Relaxed structures from a DFT study of the Si vacancy at the C core of the basal 30° Shockley partial in SiC (P63mc)

They can include metastable forms and reference structures, such as a clean host or a free molecule. Learned potentials proposed many of the starting structures, and made any amorphous part.

The defect in the dipole's cell (C448Si447), relaxed in r2SCAN:
895
Lattice="19.1785 -20.1684 -0.681 18.2296 20.1684 0.7312 0 0 12.3107" pbc="T T T"
Si 11.709 0.067 0.045
Si 20.821 -2.2 0.13
C 15.385 -0.34 0.076
C 17.266 -17.958 0.194
Si 20.825 -17.331 0.198
C 20.901 -5.355 0.241
Si 19.109 -4.73 0.226
C 19.057 -2.836 0.154
C 24.435 -2.802 0.184
Si 15.49 -2.225 0.184
Si 26.211 -2.138 0.197
C 15.549 -15.435 0.286
C 20.882 -15.442 0.251
Si 19.107 -14.808 0.261
C 19.138 -12.914 0.291
C 24.5 -12.937 0.315
Si 15.583 -12.286 0.324
Si 20.922 -12.289 0.292
C 15.592 -10.402 0.323
C 20.932 -10.399 0.303
Si 17.369 -9.771 0.301
Si 22.714 -9.765 0.324
C 17.364 -7.88 0.283
C 22.709 -7.864 0.317
Si 15.584 -7.259 0.296
Si 20.921 -7.245 0.283
C 15.566 -5.376 0.267
Si 13.786 -4.75 0.305
Si 24.476 -4.698 0.278
C 13.741 -2.863 0.262
C 13.804 -12.901 0.364
C 10.258 -10.381 0.427
C 26.287 -10.415 0.385
Si 12.038 -9.765 0.374
C 12.037 -7.883 0.354
Si 10.262 -7.264 0.414
Si 26.287 -7.217 0.393
C 10.268 -5.388 0.419
C 26.283 -5.304 0.359
Si 10.35 -2.16 0.387
Si 28.071 -9.78 0.451
C 28.068 -7.865 0.478
Si 8.521 -4.736 0.501
Si 29.896 -4.704 0.545
C 31.674 -5.358 0.598
C 8.57 -2.83 0.56
C 29.941 -2.806 0.605
C 3.228 -2.837 0.673
Si 5.004 -2.209 0.659
Si 31.754 -2.195 0.692
C 5.079 -0.312 0.759
C 31.879 -0.299 0.839
Si 3.318 0.319 0.781
Si 35.418 0.319 0.841
C 8.258 0.404 0.806
Si 30.141 0.343 0.912
C 3.418 2.206 0.876
Si 6.987 2.772 0.929
C 8.743 1.863 0.952
C 30.201 2.243 1.026
Si 33.735 2.845 0.963
C 7.087 4.659 0.999
Si 5.293 5.33 0.966
Si 7.11 7.849 1.042
Si 28.479 2.974 1.142
Si 10.684 5.253 1.116
Si 32.014 5.377 1.07
C 10.683 7.179 1.123
C 12.478 4.631 1.244
C 28.489 4.831 1.163
Si 26.709 5.427 1.24
C 26.708 7.305 1.232
Si 12.466 7.831 1.204
Si 28.487 7.913 1.172
C 12.461 9.736 1.216
Si 24.93 10.414 1.228
C 24.935 12.299 1.223
Si 12.472 12.914 1.249
C 24.998 2.255 1.314
Si 12.488 2.715 1.337
C 23.182 4.757 1.321
Si 16.072 5.338 1.324
Si 21.403 5.375 1.341
C 16.05 7.236 1.282
C 21.385 7.268 1.309
Si 17.826 7.871 1.303
Si 23.154 7.904 1.284
C 17.817 9.761 1.293
C 23.152 9.786 1.267
Si 14.245 10.377 1.262
Si 19.596 10.399 1.293
C 14.252 12.281 1.283
C 19.605 12.294 1.302
Si 17.828 12.912 1.311
Si 23.165 12.923 1.271
C 17.855 14.803 1.343
C 23.185 14.812 1.304
Si 16.082 15.434 1.342
Si 21.417 15.437 1.342
Si 25.075 0.354 1.436
C 14.322 2.169 1.416
C 19.704 2.215 1.425
Si 17.913 2.831 1.423
Si 23.223 2.867 1.37
C 17.862 4.721 1.356
C 16.133 17.331 1.404
Si 17.923 17.962 1.422
C 23.345 -0.297 1.524
Si 19.806 0.319 1.53
C 18.001 19.858 1.501
C 18.059 -0.325 1.567
Si 14.44 0.28 1.585
C 19.926 -17.959 1.723
Si 18.161 -17.329 1.741
C 16.399 -2.851 1.724
C 21.735 -2.824 1.692
Si 18.153 -2.213 1.68
Si 23.504 -2.182 1.687
C 12.668 -0.382 1.689
C 18.211 -15.44 1.795
Si 16.442 -14.805 1.825
Si 21.783 -14.812 1.8
C 21.815 -12.916 1.829
Si 18.249 -12.289 1.835
C 18.26 -10.403 1.839
Si 20.039 -9.768 1.838
C 14.699 -7.881 1.845
C 20.034 -7.873 1.824
Si 18.25 -7.254 1.815
C 18.231 -5.367 1.777
C 23.586 -5.337 1.819
Si 16.446 -4.742 1.788
Si 21.786 -4.719 1.773
C 27.209 -2.724 1.817
Si 12.857 -2.252 1.821
C 16.469 -12.913 1.854
Si 12.922 -12.271 1.913
Si 23.604 -12.297 1.852
C 12.928 -10.393 1.905
C 23.61 -10.401 1.868
Si 14.703 -9.77 1.866
Si 25.394 -9.766 1.914
C 25.39 -7.854 1.92
Si 12.919 -7.262 1.882
Si 23.6 -7.233 1.861
C 12.905 -5.38 1.865
Si 11.13 -4.747 1.945
Si 27.193 -4.658 1.904
Si 9.366 -9.761 1.973
C 9.367 -7.882 1.958
Si 7.598 -7.252 2.018
Si 28.967 -7.232 2.034
C 7.612 -5.366 2.038
C 11.101 -2.841 1.972
C 28.977 -5.324 2.052
Si 5.851 -4.73 2.108
Si 7.68 -2.211 2.09
Si 29.053 -2.162 2.145
C 7.832 -0.258 2.085
Si 32.582 -4.728 2.162
C 5.893 -2.829 2.167
C 32.633 -2.83 2.23
Si 2.35 -2.207 2.223
Si 34.431 -2.204 2.27
C 2.421 -0.311 2.3
Si 0.663 0.319 2.321
Si 5.96 0.314 2.302
Si 27.636 0.551 2.348
C 34.519 -0.308 2.369
Si 32.76 0.328 2.405
Si 4.319 2.829 2.438
C 29.274 -0.295 2.457
C 6.101 2.182 2.456
C 32.842 2.218 2.497
C 4.384 4.715 2.492
Si 9.768 2.665 2.635
Si 31.09 2.862 2.567
C 9.772 4.595 2.612
C 31.123 4.752 2.615
Si 7.995 5.29 2.562
C 8.004 7.203 2.585
C 27.619 2.371 2.705
Si 29.368 5.423 2.694
C 29.375 7.301 2.703
Si 9.79 7.83 2.65
C 9.786 9.739 2.679
Si 11.568 10.379 2.745
Si 25.851 2.921 2.824
C 25.827 4.796 2.797
Si 13.384 5.297 2.787
Si 24.053 5.402 2.844
C 13.369 7.206 2.754
C 18.721 7.253 2.849
C 24.043 7.289 2.821
Si 15.149 7.851 2.807
Si 20.493 7.886 2.845
Si 25.817 7.913 2.777
C 15.141 9.747 2.806
C 20.487 9.774 2.83
C 25.817 9.789 2.758
Si 16.923 10.387 2.829
Si 22.264 10.41 2.81
C 11.57 12.289 2.773
C 16.932 12.286 2.844
C 22.272 12.301 2.812
Si 15.152 12.908 2.832
Si 20.498 12.918 2.841
C 11.594 2.101 2.896
C 22.357 2.231 2.928
Si 15.229 2.809 2.941
Si 20.576 2.848 2.949
C 15.184 4.699 2.861
C 20.526 4.737 2.892
Si 18.743 5.358 2.887
C 15.179 14.802 2.865
C 20.521 14.806 2.874
Si 18.752 15.435 2.892
C 26.056 -0.247 2.99
Si 22.448 0.336 3.043
C 17.033 2.2 2.97
C 18.798 17.33 2.951
C 15.407 -0.342 3.12
C 20.703 -0.312 3.088
Si 17.151 0.305 3.081
C 19.057 -2.836 3.233
Si 20.819 -2.2 3.209
C 17.265 -17.958 3.271
Si 20.825 -17.331 3.276
C 20.881 -15.442 3.329
Si 19.107 -14.808 3.339
C 15.573 -5.382 3.344
C 20.901 -5.356 3.319
Si 19.11 -4.731 3.305
C 13.766 -2.881 3.337
C 24.451 -2.789 3.261
Si 15.506 -2.228 3.255
Si 26.238 -2.118 3.28
Si 11.796 0.227 3.282
C 15.549 -15.434 3.363
C 13.804 -12.902 3.441
C 19.138 -12.914 3.369
C 24.496 -12.926 3.393
Si 15.583 -12.287 3.401
Si 20.922 -12.289 3.37
C 15.593 -10.404 3.399
C 20.932 -10.4 3.38
Si 17.37 -9.773 3.379
Si 22.714 -9.766 3.401
C 12.034 -7.887 3.431
C 17.367 -7.882 3.359
C 22.708 -7.866 3.395
Si 15.588 -7.264 3.374
Si 20.921 -7.246 3.361
C 26.285 -5.304 3.435
Si 13.795 -4.765 3.384
Si 24.482 -4.692 3.355
C 10.256 -10.382 3.504
C 26.288 -10.412 3.462
Si 12.037 -9.769 3.451
Si 28.072 -9.778 3.528
Si 10.255 -7.274 3.485
Si 26.288 -7.217 3.469
C 10.249 -5.402 3.49
C 28.069 -7.864 3.554
Si 8.481 -4.76 3.581
Si 29.895 -4.705 3.627
C 8.472 -2.868 3.636
Si 10.244 -2.31 3.597
C 31.674 -5.357 3.677
C 3.225 -2.839 3.743
C 29.937 -2.807 3.695
Si 5.005 -2.219 3.731
Si 31.749 -2.191 3.777
C 5.076 -0.324 3.813
Si 3.316 0.315 3.846
C 31.86 -0.296 3.936
Si 8.597 0.294 3.851
Si 35.42 0.32 3.919
Si 30.102 0.351 4.007
C 3.416 2.203 3.955
Si 7.023 2.808 4.037
Si 33.735 2.846 4.04
Si 5.292 5.344 4.048
C 10.215 -0.502 4.148
C 8.798 2.145 4.107
C 30.203 2.241 4.11
C 7.073 4.692 4.08
Si 32.015 5.376 4.147
Si 7.109 7.852 4.119
Si 28.473 2.931 4.229
C 28.484 4.807 4.245
Si 10.693 5.268 4.194
C 10.684 7.188 4.196
Si 28.486 7.914 4.25
C 12.496 4.668 4.323
Si 26.711 5.421 4.318
C 26.708 7.302 4.309
Si 12.469 7.833 4.278
C 12.463 9.738 4.292
C 23.152 9.786 4.343
Si 14.247 10.379 4.339
Si 24.93 10.414 4.304
C 24.936 12.3 4.297
Si 12.473 12.914 4.327
Si 23.164 12.921 4.346
C 24.998 2.264 4.389
Si 12.533 2.776 4.422
Si 23.223 2.868 4.445
C 17.861 4.721 4.433
C 23.181 4.758 4.398
Si 16.071 5.339 4.401
Si 21.403 5.375 4.419
C 16.049 7.237 4.359
C 21.384 7.268 4.386
Si 17.825 7.871 4.381
Si 23.154 7.904 4.361
C 17.817 9.762 4.37
Si 19.597 10.399 4.371
C 14.253 12.282 4.361
C 19.606 12.293 4.38
Si 17.828 12.912 4.388
C 17.855 14.802 4.421
C 23.183 14.807 4.375
Si 16.082 15.434 4.419
Si 21.415 15.435 4.416
Si 25.114 0.371 4.497
C 14.354 2.18 4.489
C 19.704 2.215 4.503
Si 17.913 2.831 4.5
C 16.134 17.33 4.481
Si 17.922 17.962 4.5
C 18.052 -0.323 4.646
C 23.365 -0.288 4.585
Si 19.802 0.319 4.609
C 18 19.858 4.578
C 12.851 -0.379 4.734
Si 14.542 0.286 4.65
C 19.925 -17.96 4.801
Si 18.16 -17.33 4.819
C 16.4 -2.849 4.804
C 21.738 -2.821 4.768
Si 18.154 -2.211 4.759
Si 23.509 -2.174 4.76
C 18.211 -15.44 4.873
Si 16.442 -14.805 4.903
Si 21.782 -14.81 4.878
C 16.468 -12.913 4.932
C 21.814 -12.914 4.907
Si 18.249 -12.29 4.913
Si 23.603 -12.295 4.931
C 18.26 -10.403 4.917
C 23.61 -10.399 4.948
Si 14.708 -9.777 4.944
Si 20.039 -9.769 4.916
C 14.709 -7.895 4.923
C 20.034 -7.874 4.902
Si 18.251 -7.254 4.893
Si 23.601 -7.233 4.937
C 12.933 -5.422 4.941
C 18.231 -5.367 4.856
C 23.587 -5.337 4.893
Si 16.446 -4.742 4.867
Si 21.788 -4.717 4.85
C 27.2 -2.734 4.898
Si 12.885 -2.271 4.875
Si 12.923 -12.271 4.99
C 12.929 -10.394 4.983
Si 25.395 -9.765 4.992
C 9.367 -7.884 5.038
C 25.391 -7.853 4.998
Si 12.933 -7.286 4.959
Si 11.16 -4.834 5.016
Si 27.191 -4.662 4.982
C 11.172 -3.006 5.016
Si 9.366 -9.762 5.052
Si 7.596 -7.26 5.101
Si 28.967 -7.234 5.113
C 7.599 -5.382 5.126
C 28.975 -5.328 5.131
Si 5.835 -4.745 5.19
Si 32.584 -4.729 5.239
Si 7.608 -2.235 5.21
Si 29.024 -2.15 5.224
C 5.848 -2.859 5.253
C 32.639 -2.832 5.306
Si 2.354 -2.208 5.301
Si 34.435 -2.204 5.347
C 7.614 -0.346 5.301
C 2.428 -0.312 5.377
C 34.529 -0.309 5.446
Si 0.667 0.318 5.398
Si 5.926 0.309 5.39
C 29.162 -0.264 5.517
Si 32.774 0.329 5.474
C 6.089 2.191 5.532
Si 4.323 2.834 5.517
C 32.846 2.219 5.575
Si 31.094 2.864 5.641
C 4.381 4.721 5.569
Si 7.999 5.305 5.641
Si 9.8 2.731 5.703
C 9.791 4.642 5.706
C 31.124 4.753 5.692
C 8.005 7.214 5.664
Si 9.791 7.835 5.729
C 27.59 2.375 5.778
Si 29.369 5.425 5.763
C 13.37 7.218 5.835
C 29.375 7.302 5.777
C 9.787 9.743 5.756
C 25.816 9.789 5.836
Si 11.57 10.38 5.823
C 10.244 -0.515 5.912
Si 25.836 2.932 5.899
C 15.186 4.705 5.943
C 25.821 4.802 5.877
Si 13.39 5.316 5.875
Si 24.05 5.405 5.922
C 18.719 7.253 5.927
C 24.041 7.291 5.898
Si 15.151 7.856 5.887
Si 20.493 7.886 5.924
Si 25.816 7.913 5.854
C 15.143 9.75 5.884
C 20.487 9.773 5.908
Si 16.925 10.389 5.907
Si 22.264 10.409 5.888
C 11.571 12.29 5.851
C 16.933 12.287 5.922
C 22.273 12.3 5.89
Si 15.154 12.908 5.91
Si 20.499 12.917 5.919
C 15.181 14.802 5.943
C 25.949 -0.285 6.046
C 11.638 2.145 5.952
C 22.359 2.232 6.006
Si 15.237 2.815 6.024
Si 20.576 2.847 6.028
C 20.526 4.737 5.97
Si 18.742 5.358 5.966
C 20.522 14.805 5.952
Si 18.753 15.435 5.969
C 18.799 17.33 6.028
Si 22.458 0.336 6.113
Si 27.59 0.555 6.142
C 17.038 2.203 6.052
C 15.419 -0.336 6.222
C 20.709 -0.311 6.164
Si 11.881 0.254 6.189
Si 17.158 0.307 6.175
C 19.059 -2.835 6.311
C 24.435 -2.801 6.34
Si 15.506 -2.224 6.337
Si 20.822 -2.199 6.287
C 17.266 -17.959 6.35
Si 20.826 -17.33 6.354
C 15.549 -15.435 6.442
C 20.88 -15.441 6.406
Si 19.107 -14.808 6.417
C 19.138 -12.914 6.447
Si 20.922 -12.289 6.448
C 17.367 -7.882 6.438
Si 20.922 -7.245 6.439
C 15.573 -5.381 6.422
C 20.902 -5.355 6.396
Si 19.111 -4.73 6.382
Si 24.476 -4.698 6.433
C 13.763 -2.874 6.414
Si 26.21 -2.138 6.352
C 13.804 -12.902 6.52
C 24.498 -12.929 6.47
Si 15.583 -12.288 6.48
C 15.594 -10.405 6.48
C 20.932 -10.399 6.458
C 26.288 -10.41 6.54
Si 12.037 -9.771 6.53
Si 17.37 -9.773 6.457
Si 22.714 -9.764 6.479
C 12.036 -7.892 6.51
C 22.709 -7.863 6.473
Si 15.588 -7.264 6.452
Si 26.287 -7.217 6.548
C 26.283 -5.304 6.514
Si 13.793 -4.763 6.46
Si 10.265 -2.32 6.499
C 10.256 -10.383 6.583
Si 28.072 -9.779 6.607
C 28.069 -7.865 6.633
Si 10.256 -7.28 6.57
C 10.253 -5.415 6.571
Si 8.489 -4.767 6.659
Si 29.897 -4.704 6.7
C 8.49 -2.887 6.705
C 31.674 -5.357 6.754
C 3.22 -2.842 6.828
C 29.941 -2.806 6.76
Si 4.996 -2.214 6.817
Si 31.754 -2.195 6.848
Si 8.673 0.236 6.805
C 5.051 -0.32 6.911
Si 3.314 0.317 6.938
C 31.88 -0.299 6.995
Si 35.422 0.319 6.999
C 3.413 2.206 7.032
Si 30.142 0.343 7.067
Si 7.045 2.785 7.099
Si 33.736 2.845 7.119
Si 5.298 5.338 7.122
C 8.84 2.109 7.152
C 30.201 2.243 7.182
C 7.084 4.682 7.153
Si 32.014 5.376 7.225
Si 7.109 7.855 7.197
Si 28.479 2.974 7.297
C 28.489 4.831 7.318
Si 10.697 5.288 7.28
C 10.687 7.202 7.28
Si 28.486 7.911 7.328
C 12.496 4.679 7.407
Si 26.708 5.426 7.396
C 16.048 7.238 7.439
C 26.707 7.305 7.387
Si 12.47 7.839 7.362
Si 23.154 7.904 7.44
C 12.465 9.742 7.372
C 17.817 9.762 7.449
C 23.151 9.786 7.422
Si 14.248 10.38 7.418
Si 19.597 10.399 7.449
Si 24.929 10.412 7.384
C 14.254 12.283 7.439
C 24.935 12.297 7.381
Si 12.473 12.914 7.405
Si 23.164 12.917 7.428
C 24.998 2.255 7.47
Si 12.533 2.785 7.5
Si 23.222 2.867 7.526
C 17.86 4.722 7.514
C 23.181 4.757 7.477
Si 16.069 5.34 7.483
Si 21.402 5.375 7.497
C 21.384 7.268 7.465
Si 17.825 7.871 7.46
C 19.607 12.294 7.458
Si 17.829 12.912 7.467
C 17.857 14.803 7.5
C 23.179 14.8 7.461
Si 16.083 15.434 7.498
Si 21.414 15.434 7.498
Si 25.074 0.354 7.592
C 14.348 2.184 7.568
C 19.704 2.215 7.583
Si 17.912 2.833 7.582
C 16.136 17.331 7.56
Si 17.926 17.962 7.58
C 18.058 -0.322 7.729
C 23.344 -0.297 7.681
Si 14.481 0.289 7.728
Si 19.806 0.32 7.69
C 18.007 19.858 7.661
C 21.734 -2.823 7.849
Si 18.155 -2.211 7.838
Si 23.504 -2.182 7.844
C 12.734 -0.358 7.788
C 19.927 -17.96 7.879
Si 18.162 -17.33 7.897
C 18.231 -5.367 7.933
Si 16.447 -4.741 7.944
Si 21.786 -4.719 7.93
C 16.402 -2.848 7.881
Si 12.849 -2.242 7.937
C 18.211 -15.441 7.95
Si 16.442 -14.805 7.981
Si 21.785 -14.812 7.954
C 16.469 -12.913 8.011
C 21.815 -12.915 7.985
Si 18.249 -12.29 7.991
Si 23.603 -12.295 8.007
C 18.26 -10.403 7.995
C 23.61 -10.399 8.025
Si 14.705 -9.772 8.021
Si 20.039 -9.768 7.994
C 14.701 -7.886 8
C 20.034 -7.873 7.979
Si 12.922 -7.269 8.035
Si 18.251 -7.254 7.971
Si 23.6 -7.233 8.017
C 12.911 -5.394 8.015
C 23.586 -5.337 7.974
C 27.209 -2.724 7.972
Si 12.922 -12.271 8.07
C 12.928 -10.394 8.062
Si 9.366 -9.762 8.132
Si 25.394 -9.766 8.07
C 9.367 -7.884 8.121
C 25.39 -7.853 8.076
Si 11.137 -4.766 8.084
Si 27.193 -4.658 8.06
C 11.109 -2.885 8.067
Si 7.597 -7.256 8.183
Si 28.967 -7.232 8.19
C 7.606 -5.377 8.21
C 28.977 -5.324 8.207
Si 5.844 -4.738 8.267
Si 32.582 -4.728 8.317
C 5.872 -2.85 8.328
Si 7.651 -2.227 8.292
Si 29.053 -2.162 8.301
C 32.634 -2.829 8.386
Si 2.359 -2.208 8.384
Si 34.433 -2.204 8.426
C 7.728 -0.346 8.393
Si 5.996 0.3 8.442
C 2.437 -0.312 8.47
C 34.521 -0.309 8.525
Si 0.674 0.318 8.484
Si 27.636 0.552 8.503
C 29.274 -0.295 8.612
Si 32.761 0.328 8.56
C 6.103 2.186 8.6
Si 4.332 2.828 8.585
C 4.384 4.717 8.644
C 32.843 2.218 8.653
Si 31.09 2.862 8.723
Si 7.999 5.301 8.714
C 8.004 7.213 8.741
Si 9.793 2.711 8.762
C 9.787 4.633 8.779
C 31.123 4.752 8.77
Si 29.368 5.423 8.85
Si 9.79 7.832 8.812
C 9.787 9.741 8.838
C 27.619 2.371 8.86
C 13.368 7.213 8.92
C 29.375 7.301 8.859
Si 25.817 7.913 8.933
C 25.816 9.789 8.916
Si 11.569 10.38 8.902
C 11.57 12.29 8.929
C 11.625 2.146 9.024
Si 25.851 2.921 8.98
C 15.181 4.702 9.025
C 20.525 4.737 9.048
C 25.826 4.796 8.953
Si 13.382 5.306 8.962
Si 18.742 5.358 9.045
Si 24.053 5.402 8.999
C 18.72 7.253 9.005
C 24.043 7.289 8.976
Si 15.149 7.854 8.968
Si 20.493 7.886 9.001
C 15.141 9.749 8.963
C 20.487 9.773 8.986
Si 16.924 10.388 8.985
Si 22.264 10.41 8.967
C 16.933 12.287 9
C 22.274 12.3 8.972
Si 15.153 12.908 8.988
Si 20.499 12.918 8.999
C 15.18 14.802 9.021
C 20.524 14.806 9.034
Si 18.754 15.435 9.049
C 26.056 -0.247 9.145
C 17.03 2.201 9.132
C 22.355 2.231 9.085
Si 15.225 2.811 9.108
Si 20.574 2.848 9.107
C 18.803 17.331 9.11
C 20.701 -0.312 9.247
Si 17.141 0.306 9.247
Si 22.447 0.336 9.201
C 15.393 -0.337 9.289
Si 11.808 0.254 9.316
C 17.267 -17.958 9.427
Si 20.829 -17.334 9.429
C 19.055 -2.835 9.391
C 24.452 -2.789 9.416
Si 15.496 -2.224 9.406
Si 20.818 -2.2 9.367
Si 26.238 -2.118 9.436
C 15.55 -15.435 9.519
C 20.883 -15.443 9.484
Si 19.108 -14.809 9.494
C 19.139 -12.915 9.525
C 24.496 -12.927 9.548
Si 20.922 -12.289 9.525
C 20.932 -10.399 9.536
Si 17.37 -9.772 9.534
C 17.365 -7.881 9.515
Si 15.586 -7.261 9.529
Si 20.921 -7.245 9.517
C 15.569 -5.379 9.498
C 20.9 -5.355 9.475
Si 13.789 -4.758 9.53
Si 19.109 -4.73 9.461
Si 24.482 -4.692 9.51
C 13.754 -2.874 9.47
C 13.805 -12.902 9.597
Si 15.583 -12.287 9.557
C 15.593 -10.403 9.556
C 26.288 -10.413 9.619
Si 12.036 -9.765 9.607
Si 22.714 -9.766 9.557
C 12.034 -7.883 9.588
C 22.708 -7.865 9.551
Si 10.258 -7.261 9.644
Si 26.288 -7.217 9.625
C 10.256 -5.385 9.647
C 26.286 -5.304 9.59
Si 10.25 -2.249 9.646
C 10.235 -0.465 9.64
C 10.257 -10.38 9.662
Si 28.071 -9.779 9.685
C 28.069 -7.865 9.711
Si 8.489 -4.744 9.748
C 31.673 -5.358 9.832
Si 29.895 -4.705 9.783
C 8.484 -2.858 9.818
C 3.239 -2.835 9.909
C 29.937 -2.807 9.85
Si 5.026 -2.213 9.894
Si 31.749 -2.191 9.932
C 5.131 -0.319 9.999
Si 3.349 0.315 10.019
Si 8.69 0.283 10.002
C 31.86 -0.296 10.091
Si 35.422 0.319 10.075
C 3.421 2.203 10.106
Si 30.102 0.351 10.162
C 8.804 2.145 10.22
Si 7.029 2.802 10.163
Si 33.736 2.845 10.196
C 7.073 4.689 10.229
Si 5.293 5.342 10.197
C 30.203 2.24 10.266
Si 32.015 5.376 10.303
Si 7.109 7.85 10.275
Si 28.473 2.931 10.384
C 28.484 4.807 10.4
Si 10.682 5.252 10.365
C 10.68 7.179 10.364
Si 12.465 7.83 10.443
Si 28.486 7.915 10.406
C 24.998 2.264 10.544
C 12.482 4.649 10.499
Si 26.711 5.421 10.474
C 16.049 7.236 10.517
C 21.384 7.269 10.542
C 26.708 7.302 10.465
Si 17.825 7.871 10.537
Si 23.154 7.904 10.517
C 12.461 9.736 10.45
C 17.817 9.761 10.526
C 23.153 9.786 10.5
Si 14.245 10.378 10.495
Si 19.596 10.399 10.527
Si 24.93 10.415 10.463
C 14.252 12.281 10.516
C 19.605 12.294 10.536
C 24.937 12.301 10.461
Si 12.472 12.914 10.483
Si 17.828 12.912 10.544
Si 23.166 12.923 10.508
C 23.188 14.81 10.543
Si 12.5 2.739 10.583
Si 23.223 2.868 10.601
C 17.86 4.721 10.591
C 23.181 4.758 10.554
Si 16.069 5.338 10.561
Si 21.403 5.375 10.574
C 17.856 14.803 10.577
Si 16.083 15.434 10.575
Si 21.421 15.438 10.577
C 16.135 17.33 10.637
C 23.365 -0.288 10.741
Si 25.114 0.371 10.652
C 14.333 2.173 10.656
C 19.701 2.214 10.661
Si 17.909 2.83 10.66
Si 17.925 17.962 10.656
C 18.004 19.858 10.737
C 18.041 -0.323 10.808
Si 14.49 0.28 10.823
Si 19.796 0.318 10.768
C 21.738 -2.821 10.923
Si 18.146 -2.212 10.916
Si 23.509 -2.174 10.916
C 12.782 -0.385 10.873
C 19.929 -17.96 10.956
Si 18.162 -17.33 10.975
C 18.212 -15.441 11.028
Si 21.782 -14.81 11.032
Si 18.248 -7.253 11.048
C 18.227 -5.366 11.011
C 23.587 -5.337 11.049
Si 16.441 -4.739 11.022
Si 21.788 -4.718 11.006
C 16.388 -2.846 10.96
Si 12.873 -2.256 11.004
Si 16.442 -14.805 11.058
C 16.469 -12.912 11.088
C 21.814 -12.915 11.063
Si 12.923 -12.269 11.146
Si 18.249 -12.289 11.068
Si 23.604 -12.298 11.085
C 12.928 -10.391 11.139
C 18.26 -10.402 11.073
C 23.61 -10.401 11.104
Si 14.705 -9.771 11.099
Si 20.038 -9.768 11.071
Si 25.395 -9.766 11.148
C 14.703 -7.885 11.077
C 20.032 -7.873 11.057
Si 12.926 -7.267 11.113
Si 23.601 -7.233 11.092
C 12.92 -5.393 11.094
Si 27.191 -4.662 11.138
C 27.2 -2.734 11.053
Si 9.368 -9.756 11.208
C 9.371 -7.873 11.196
C 25.39 -7.854 11.154
Si 11.148 -4.77 11.172
C 11.143 -2.913 11.157
Si 7.6 -7.251 11.261
Si 28.966 -7.233 11.268
C 7.613 -5.368 11.293
C 28.975 -5.328 11.286
Si 5.855 -4.728 11.35
Si 32.584 -4.729 11.394
C 5.892 -2.827 11.424
Si 7.67 -2.186 11.418
Si 29.023 -2.151 11.38
C 32.638 -2.832 11.461
Si 2.358 -2.206 11.457
Si 34.434 -2.204 11.502
C 2.437 -0.31 11.536
C 34.527 -0.309 11.599
Si 0.672 0.318 11.555
Si 5.991 0.326 11.573
Si 32.773 0.329 11.629
C 29.162 -0.264 11.673
C 7.823 -0.227 11.734
C 6.085 2.197 11.673
C 32.846 2.22 11.73
Si 4.316 2.834 11.66
C 4.381 4.719 11.722
Si 9.732 2.632 11.83
Si 31.094 2.864 11.797
C 31.124 4.753 11.847
Si 7.995 5.287 11.791
C 8.003 7.202 11.821
C 27.59 2.375 11.933
C 9.764 4.578 11.877
Si 29.37 5.425 11.919
C 29.376 7.302 11.933
Si 9.788 7.828 11.889
C 9.785 9.738 11.914
C 25.821 4.802 12.032
Si 13.381 5.297 12.035
C 13.369 7.206 11.995
Si 15.148 7.851 12.044
Si 25.818 7.914 12.009
C 15.14 9.747 12.04
C 25.818 9.791 11.992
Si 11.567 10.378 11.979
Si 22.264 10.41 12.044
C 11.569 12.289 12.006
C 22.273 12.302 12.048
C 11.538 2.03 12.12
Si 25.837 2.932 12.054
C 15.181 4.698 12.102
C 20.527 4.737 12.125
Si 18.744 5.358 12.121
Si 24.05 5.406 12.077
C 18.721 7.253 12.082
C 24.042 7.291 12.054
Si 20.494 7.886 12.079
C 20.487 9.774 12.064
Si 16.923 10.387 12.063
C 16.932 12.286 12.077
Si 15.152 12.907 12.065
Si 20.498 12.919 12.075
C 15.18 14.801 12.098
C 20.523 14.807 12.109
Si 18.753 15.436 12.126
C 25.95 -0.285 12.201
C 17.027 2.2 12.211
C 22.36 2.231 12.161
Si 15.221 2.806 12.184
Si 20.577 2.847 12.183
C 18.803 17.331 12.185
C 20.709 -0.312 12.318
Si 17.136 0.305 12.335
Si 22.458 0.336 12.267
Si 27.591 0.555 12.297
